Relaxed structures: Rh(001) on HfO2(100) (polar orthorhombic hafnia structure)

The metal film is strained to fit the substrate, and the learned potential PET-MAD placed it. DFT then relaxed the substrate's upper half and the film's two nearest planes, with the rest of the film rigid.

The substrate's slab alone (32 Hf and 64 O atoms), relaxed in r2SCAN+rVV10:
96
Lattice="10.0359 0 0 0 10.0897 0 0 0 28.1834" pbc="T T F"
O 0.029 1.264 5.5
O 5.047 1.264 5.5
O 0.029 6.309 5.5
O 5.047 6.309 5.5
O 2.472 3.974 5.725
O 7.49 3.974 5.725
O 2.472 9.019 5.725
O 7.49 9.019 5.725
Hf 1.206 2.541 6.446
Hf 6.223 2.541 6.446
Hf 1.206 7.586 6.446
Hf 6.223 7.586 6.446
Hf 3.811 0.1 6.627
Hf 8.829 0.1 6.627
Hf 3.811 5.145 6.627
Hf 8.829 5.145 6.627
O 2.745 1.667 7.285
O 7.763 1.667 7.285
O 2.745 6.712 7.285
O 7.763 6.712 7.285
O 0.121 3.818 7.59
O 5.139 3.818 7.59
O 0.121 8.863 7.59
O 5.139 8.863 7.59
O 0.131 1.307 8.073
O 5.149 1.307 8.073
O 0.131 6.352 8.073
O 5.149 6.352 8.073
O 2.789 4.288 8.456
O 7.807 4.288 8.456
O 2.789 9.333 8.456
O 7.807 9.333 8.456
Hf 3.814 2.564 9.026
Hf 8.832 2.564 9.026
Hf 3.814 7.609 9.026
Hf 8.832 7.609 9.026
Hf 1.154 0.035 9.335
Hf 6.172 0.035 9.335
Hf 1.154 5.08 9.335
Hf 6.172 5.08 9.335
O 2.147 1.829 9.875
O 7.165 1.829 9.875
O 2.147 6.874 9.875
O 7.165 6.874 9.875
O 4.814 3.781 10.414
O 9.832 3.781 10.414
O 4.814 8.826 10.414
O 9.832 8.826 10.414
O 4.814 1.259 10.576
O 9.832 1.259 10.576
O 4.814 6.303 10.576
O 9.832 6.303 10.576
O 2.162 4.322 11.085
O 7.18 4.322 11.085
O 2.162 9.367 11.085
O 7.18 9.367 11.085
Hf 1.156 2.553 11.652
Hf 6.173 2.553 11.652
Hf 1.156 7.598 11.652
Hf 6.173 7.598 11.652
Hf 3.812 0.032 11.956
Hf 8.83 0.032 11.956
Hf 3.812 5.077 11.956
Hf 8.83 5.077 11.956
O 2.783 1.749 12.531
O 7.801 1.749 12.531
O 2.783 6.794 12.531
O 7.801 6.794 12.531
O 0.133 3.827 12.91
O 5.151 3.827 12.91
O 0.133 8.872 12.91
O 5.151 8.872 12.91
O 0.118 1.291 13.398
O 5.136 1.291 13.398
O 0.118 6.336 13.398
O 5.136 6.336 13.398
O 2.741 4.177 13.69
O 7.758 4.177 13.69
O 2.741 9.222 13.69
O 7.758 9.222 13.69
Hf 3.81 2.615 14.357
Hf 8.828 2.615 14.357
Hf 3.81 7.66 14.357
Hf 8.828 7.66 14.357
Hf 1.206 0.012 14.535
Hf 6.223 0.012 14.535
Hf 1.206 5.057 14.535
Hf 6.223 5.057 14.535
O 2.475 1.442 15.259
O 7.493 1.442 15.259
O 2.475 6.487 15.259
O 7.493 6.487 15.259
O 0.027 3.782 15.482
O 5.045 3.782 15.482
O 0.027 8.827 15.482
O 5.045 8.827 15.482

The strained film alone (52 Rh atoms), relaxed in r2SCAN+rVV10:
52
Lattice="10.0359 0 0 0 10.0897 0 0 0 28.1834" pbc="T T F"
Rh 8.04 0.741 17.976
Rh 1.864 1.517 17.976
Rh 5.724 2.293 17.976
Rh 9.584 3.069 17.976
Rh 3.408 3.845 17.976
Rh 7.268 4.621 17.976
Rh 1.092 5.397 17.976
Rh 4.952 6.174 17.976
Rh 8.812 6.95 17.976
Rh 2.636 7.726 17.976
Rh 6.496 8.502 17.976
Rh 0.32 9.278 17.976
Rh 4.18 10.054 17.976
Rh 6.108 0.353 19.699
Rh 9.968 1.129 19.699
Rh 3.792 1.905 19.699
Rh 7.652 2.682 19.699
Rh 1.476 3.458 19.699
Rh 5.336 4.234 19.699
Rh 9.196 5.01 19.699
Rh 3.02 5.786 19.699
Rh 6.88 6.562 19.699
Rh 0.704 7.338 19.699
Rh 4.564 8.114 19.699
Rh 8.424 8.891 19.699
Rh 2.248 9.667 19.699
Rh 8.038 0.742 21.514
Rh 1.862 1.518 21.514
Rh 5.722 2.294 21.514
Rh 9.582 3.07 21.514
Rh 3.406 3.846 21.514
Rh 7.266 4.623 21.514
Rh 1.09 5.399 21.514
Rh 4.95 6.175 21.514
Rh 8.81 6.951 21.514
Rh 2.634 7.727 21.514
Rh 6.494 8.503 21.514
Rh 0.318 9.279 21.514
Rh 4.178 10.056 21.514
Rh 6.108 0.354 23.408
Rh 9.968 1.13 23.408
Rh 3.792 1.906 23.408
Rh 7.652 2.682 23.408
Rh 1.476 3.458 23.408
Rh 5.336 4.235 23.408
Rh 9.196 5.011 23.408
Rh 3.02 5.787 23.408
Rh 6.88 6.563 23.408
Rh 0.704 7.339 23.408
Rh 4.564 8.115 23.408
Rh 8.424 8.891 23.408
Rh 2.248 9.668 23.408
